Relaxed surfaces of BiSbTe3 (R3m)

Miller indices refer to the conventional cell with roughly a = 4.4 Å, c = 31.9 Å. A slab's termination, or an adsorbate's site, needn't be the most stable one. Unless it was free, the lattice is the bulk crystal's, which may come from another functional.

A (11-20) slab with CO added as an adsorbate (4 Bi, 1 C, 1 O, 4 Sb and 12 Te atoms), relaxed in r2SCAN with the first 10 atoms held:
22
Lattice="7.5134 0 0 2.5045 10.417 0 0 0 20.9668" pbc="T T F"
Te 4.935 1.578 5.969
Te 2.54 4.875 6.131
Bi 7.432 0.032 6.2
Sb 7.621 6.381 6.258
Te 4.976 8.362 6.251
Bi 3.757 0.034 8.149
Te 1.252 1.779 8.149
Te 6.261 4.772 8.149
Sb 3.757 6.43 8.149
Te 8.766 8.387 8.149
Bi 7.396 0.105 10.724
Te 4.872 1.763 10.654
Te 5.058 8.455 10.679
Sb 7.835 6.466 10.896
Te 2.724 4.838 10.992
Bi 3.562 0.061 12.611
Sb 4.151 6.554 12.658
Te 8.793 8.468 12.686
Te 6.477 4.917 12.79
Te 1.055 1.608 12.883
C 3.943 2.622 14.672
O 3.769 3.565 15.263

A (11-20) slab with H2O added as an adsorbate (4 Bi, 2 H, 1 O, 4 Sb and 12 Te atoms), relaxed in r2SCAN with the first 10 atoms held:
23
Lattice="7.5134 0 0 2.5045 10.417 0 0 0 20.9668" pbc="T T F"
Te 4.935 1.578 5.969
Te 2.54 4.875 6.131
Bi 7.432 0.032 6.2
Sb 7.621 6.381 6.258
Te 4.976 8.362 6.251
Bi 3.757 0.034 8.149
Te 1.252 1.779 8.149
Te 6.261 4.772 8.149
Sb 3.757 6.43 8.149
Te 8.766 8.387 8.149
Te 4.864 1.785 10.609
Bi 7.436 0.17 10.73
Te 5.02 8.471 10.652
Sb 7.787 6.502 10.891
Te 2.678 4.871 10.976
Bi 3.629 0.073 12.612
Sb 4.09 6.61 12.642
Te 8.775 8.517 12.675
Te 1.092 1.679 12.893
Te 6.435 5.018 12.862
H 5.179 2.522 13.893
H 6.084 1.344 14.203
O 5.161 1.636 14.282

A (11-20) slab with H2O added as an adsorbate (4 Bi, 2 H, 1 O, 4 Sb and 12 Te atoms), relaxed in r2SCAN with the first 10 atoms held:
23
Lattice="7.5134 0 0 2.5045 10.417 0 0 0 20.9668" pbc="T T F"
Te 4.935 1.578 5.969
Te 2.54 4.875 6.131
Bi 7.432 0.032 6.2
Sb 7.621 6.381 6.258
Te 4.976 8.362 6.251
Bi 3.757 0.034 8.149
Te 1.252 1.779 8.149
Te 6.261 4.772 8.149
Sb 3.757 6.43 8.149
Te 8.766 8.387 8.149
Te 4.93 1.99 10.4
Bi 7.454 0.278 10.655
Te 5.121 8.667 10.867
Sb 8.022 6.64 11.629
Te 2.944 5.243 12.216
Te 1.094 2.128 12.531
Bi 3.658 0.525 12.553
Te 8.828 8.968 12.993
Sb 4.32 7.388 13.294
Te 6.535 5.6 13.745
H 5.205 3.097 13.799
H 6.112 1.905 14.045
O 5.184 2.178 14.115

A (11-20) slab (4 Bi, 4 Sb and 12 Te atoms), relaxed in r2SCAN with the first 10 atoms held:
20
Lattice="7.5134 0 0 2.5045 10.417 0 0 0 20.9668" pbc="T T F"
Te 4.935 1.578 5.969
Te 2.54 4.875 6.131
Bi 7.432 0.032 6.2
Sb 7.621 6.381 6.258
Te 4.976 8.362 6.251
Bi 3.757 0.034 8.149
Te 1.252 1.779 8.149
Te 6.261 4.772 8.149
Sb 3.757 6.43 8.149
Te 8.766 8.387 8.149
Bi 7.38 0.113 10.735
Te 4.855 1.762 10.668
Te 5.034 8.438 10.666
Sb 7.811 6.461 10.888
Te 2.694 4.822 10.957
Bi 3.542 0.036 12.598
Sb 4.132 6.516 12.637
Te 8.782 8.457 12.679
Te 6.458 4.895 12.778
Te 1.056 1.6 12.894
